Relaxed structures from a DFT study of the gas-phase ligand exchange MoOCl3 + SiH3N(CH3)2 → MoO(N(CH3)2)Cl2 + SiH3Cl

They can include metastable forms and fragments. Learned potentials proposed many of the starting structures.

A free molecule (2 C, 2 Cl, 6 H, 1 Mo, 1 N and 1 O atoms, doublet), relaxed in ωB97X-D3(BJ):
13
pbc="F F F"
Mo 0.972 0.683 1.246
C 0.115 0.068 -1.448
H -0.735 0.57 -1.941
H 1.012 0.69 -1.584
H 0.291 -0.908 -1.93
N -0.163 -0.114 -0.028
C -1.337 -0.924 0.269
H -1.218 -1.934 -0.158
H -1.476 -1.011 1.355
H -2.237 -0.462 -0.17
Cl 1.058 2.911 0.766
Cl 3.09 -0.017 0.773
O 0.628 0.45 2.85

The reactants' complex (2 C, 3 Cl, 9 H, 1 Mo, 1 N, 1 O and 1 Si atoms, doublet), relaxed in ωB97X-D3(BJ):
18
pbc="F F F"
Mo -1.703 -0.531 -0.858
Cl -2.113 -1.846 0.985
Cl -0.288 -0.804 -2.662
Cl -3.327 -1.678 -2.002
O -2.323 0.977 -0.732
C 1.079 -1.131 0.501
H 0.573 -1.784 1.224
H 1.274 -1.692 -0.422
H 2.039 -0.796 0.929
N 0.214 0.04 0.199
C -0.134 0.743 1.465
H 0.78 0.995 2.025
H -0.681 1.668 1.233
H -0.774 0.098 2.08
Si 1.149 1.197 -0.841
H 2.112 0.473 -1.686
H 1.914 2.013 0.14
H 0.208 2.061 -1.576
